Relaxed point defects in Ta2GaN (P63/mmc)

Each is one defect in a periodic cell, named by the atoms that it adds and removes. Nearby atoms may have rearranged, and its site needn't be the most stable one. Unless it was free, the lattice is the bulk crystal's, which may come from another functional.

O in place of one N atom (Ga24N23OTa48), relaxed in r2SCAN:
96
Lattice="-8.8635 -5.1173 0 8.8635 -5.1173 0 0 0 14.4097" pbc="T T T"
N -1.461 -7.704 0
N 1.461 -7.704 0
N -5.942 -5.117 0
N -2.954 -5.117 0
N 0 -5.117 0
N 2.954 -5.117 0
N 5.942 -5.117 0
N -4.432 -2.559 0
N 4.432 -2.559 0
N -1.461 -2.53 0
N 1.461 -2.53 0
O 0 0 0
Ta -2.952 -6.825 1.385
Ta 0 -6.827 1.386
Ta 2.952 -6.825 1.385
Ta -7.367 -4.253 1.436
Ta -4.435 -4.265 1.385
Ta -1.476 -4.262 1.385
Ta 1.476 -4.262 1.385
Ta 4.435 -4.265 1.385
Ta 7.367 -4.253 1.436
Ta -2.951 -1.704 1.386
Ta 0 -1.729 1.436
Ta 2.951 -1.704 1.386
Ga 0 -8.516 3.616
Ga -4.429 -5.971 3.602
Ga -1.478 -5.967 3.602
Ga 1.478 -5.967 3.602
Ga 4.429 -5.971 3.602
Ga -5.897 -3.405 3.612
Ga -2.957 -3.414 3.602
Ga 0 -3.425 3.612
Ga 2.957 -3.414 3.602
Ga 5.897 -3.405 3.612
Ga -1.489 -0.859 3.616
Ga 1.489 -0.859 3.616
Ta -2.954 -6.823 5.816
Ta 0 -6.821 5.818
Ta 2.954 -6.823 5.816
Ta -7.386 -4.264 5.817
Ta -4.432 -4.265 5.816
Ta -1.478 -4.264 5.816
Ta 1.478 -4.264 5.816
Ta 4.432 -4.265 5.816
Ta 7.386 -4.264 5.817
Ta -2.956 -1.707 5.818
Ta 0 -1.706 5.817
Ta 2.956 -1.707 5.818
N -1.477 -7.676 7.205
N 1.477 -7.676 7.205
N -5.909 -5.117 7.205
N -2.954 -5.117 7.205
N 0 -5.117 7.205
N 2.954 -5.117 7.205
N 5.909 -5.117 7.205
N -4.432 -2.559 7.205
N -1.477 -2.559 7.205
N 1.477 -2.559 7.205
N 4.432 -2.559 7.205
N 0 0 7.205
Ta 0 -8.528 8.592
Ta -4.432 -5.969 8.593
Ta -1.478 -5.971 8.593
Ta 1.478 -5.971 8.593
Ta 4.432 -5.969 8.593
Ta -5.907 -3.411 8.592
Ta -2.954 -3.412 8.593
Ta 0 -3.413 8.592
Ta 2.954 -3.412 8.593
Ta 5.907 -3.411 8.592
Ta -1.478 -0.853 8.592
Ta 1.478 -0.853 8.592
Ga -2.957 -6.821 10.808
Ga 0 -6.81 10.798
Ga 2.957 -6.821 10.808
Ga -7.375 -4.258 10.794
Ga -4.429 -4.263 10.808
Ga -1.478 -4.268 10.808
Ga 1.478 -4.268 10.808
Ga 4.429 -4.263 10.808
Ga 7.375 -4.258 10.794
Ga -2.966 -1.712 10.798
Ga 0 -1.719 10.794
Ga 2.966 -1.712 10.798
Ta 0 -8.506 12.973
Ta -4.435 -5.969 13.025
Ta -1.476 -5.973 13.025
Ta 1.476 -5.973 13.025
Ta 4.435 -5.969 13.025
Ta -5.913 -3.414 13.024
Ta -2.952 -3.409 13.025
Ta 0 -3.407 13.024
Ta 2.952 -3.409 13.025
Ta 5.913 -3.414 13.024
Ta -1.497 -0.864 12.973
Ta 1.497 -0.864 12.973
